Relaxed structures from a DFT study of an adatom of Ru on free-standing monolayer 2H-MoTe2

They can include metastable forms and reference structures, such as a clean host or a free molecule. Learned potentials proposed many of the starting structures, and made any amorphous part.

A slab (Mo36RuTe72, charge -2), relaxed in rev-vdW-DF2:
109
Lattice="21.2289 0 0 -10.6145 18.3848 0 0 0 20" pbc="T T F"
Te 3.524 2.034 7.61
Te 7.061 2.037 7.589
Te 10.614 2.039 7.577
Te 14.167 2.037 7.59
Te 17.704 2.035 7.608
Te -1.762 5.106 7.591
Te 1.761 5.106 7.59
Te 5.295 5.097 7.589
Te 8.841 5.104 7.578
Te 12.388 5.104 7.577
Te 15.934 5.097 7.589
Te -3.533 8.175 7.571
Te 0 8.169 7.582
Te 3.533 8.175 7.572
Te 7.073 8.172 7.577
Te 10.614 8.176 7.577
Te 14.156 8.172 7.578
Te -5.301 11.237 7.571
Te -1.766 11.237 7.571
Te 1.766 11.237 7.571
Te 5.302 11.238 7.571
Te 8.847 11.25 7.59
Te 12.381 11.25 7.589
Te -7.074 14.306 7.592
Te -3.54 14.3 7.582
Te 0 14.297 7.571
Te 3.541 14.301 7.583
Te 7.075 14.307 7.591
Te 10.614 14.313 7.607
Te -5.312 17.358 7.59
Te -1.768 17.358 7.572
Te 1.769 17.358 7.571
Te 5.313 17.358 7.591
Te 0 2.002 7.704
Te -8.882 17.383 7.705
Te 8.882 17.384 7.707
Mo 3.589 0.006 9.429
Mo 17.64 0.009 9.429
Mo 1.8 3.105 9.429
Mo 5.3 3.06 9.406
Mo 8.845 3.061 9.385
Mo 12.383 3.061 9.385
Mo 15.93 3.06 9.407
Mo 19.427 3.104 9.429
Mo 0 6.142 9.404
Mo 3.532 6.15 9.389
Mo 7.073 6.129 9.385
Mo 10.615 6.128 9.382
Mo 14.155 6.129 9.385
Mo -3.533 6.151 9.389
Mo -5.299 9.197 9.381
Mo -1.769 9.202 9.383
Mo 1.768 9.202 9.383
Mo 5.3 9.197 9.381
Mo 8.843 9.193 9.385
Mo 12.385 9.194 9.385
Mo -7.054 12.249 9.389
Mo -3.53 12.252 9.383
Mo 0 12.257 9.382
Mo 3.53 12.251 9.384
Mo 7.054 12.25 9.389
Mo 10.615 12.265 9.406
Mo -5.295 15.315 9.404
Mo -1.761 15.315 9.384
Mo 1.76 15.316 9.384
Mo 5.297 15.315 9.405
Mo 8.83 15.27 9.429
Mo 12.399 15.271 9.429
Mo -3.523 18.369 9.389
Mo 0.001 18.377 9.381
Mo 3.523 18.368 9.39
Mo 0.002 0.003 9.537
Te 3.537 2.042 11.239
Te 7.078 2.035 11.197
Te 10.614 2.037 11.189
Te 14.15 2.035 11.196
Te 17.692 2.043 11.241
Te -1.781 5.149 11.221
Te 1.781 5.149 11.222
Te 5.302 5.112 11.197
Te 8.843 5.106 11.189
Te 12.385 5.106 11.19
Te 15.927 5.113 11.197
Te -3.537 8.186 11.197
Te 0 8.189 11.199
Te 3.537 8.185 11.196
Te 7.071 8.173 11.189
Te 10.614 8.172 11.19
Te 14.158 8.174 11.188
Te -5.294 11.229 11.197
Te -1.765 11.238 11.194
Te 1.765 11.238 11.195
Te 5.294 11.229 11.197
Te 8.838 11.236 11.196
Te 12.391 11.236 11.196
Te -7.047 14.268 11.221
Te -3.523 14.291 11.198
Te 0 14.294 11.195
Te 3.524 14.291 11.198
Te 7.047 14.268 11.222
Te 10.615 14.299 11.242
Te -5.265 17.353 11.223
Te -1.757 17.355 11.197
Te 1.758 17.355 11.197
Te 5.266 17.353 11.223
Te 0 2.216 11.349
Te -8.697 17.276 11.348
Te 8.699 17.278 11.348
Ru 0.001 0.001 12.429
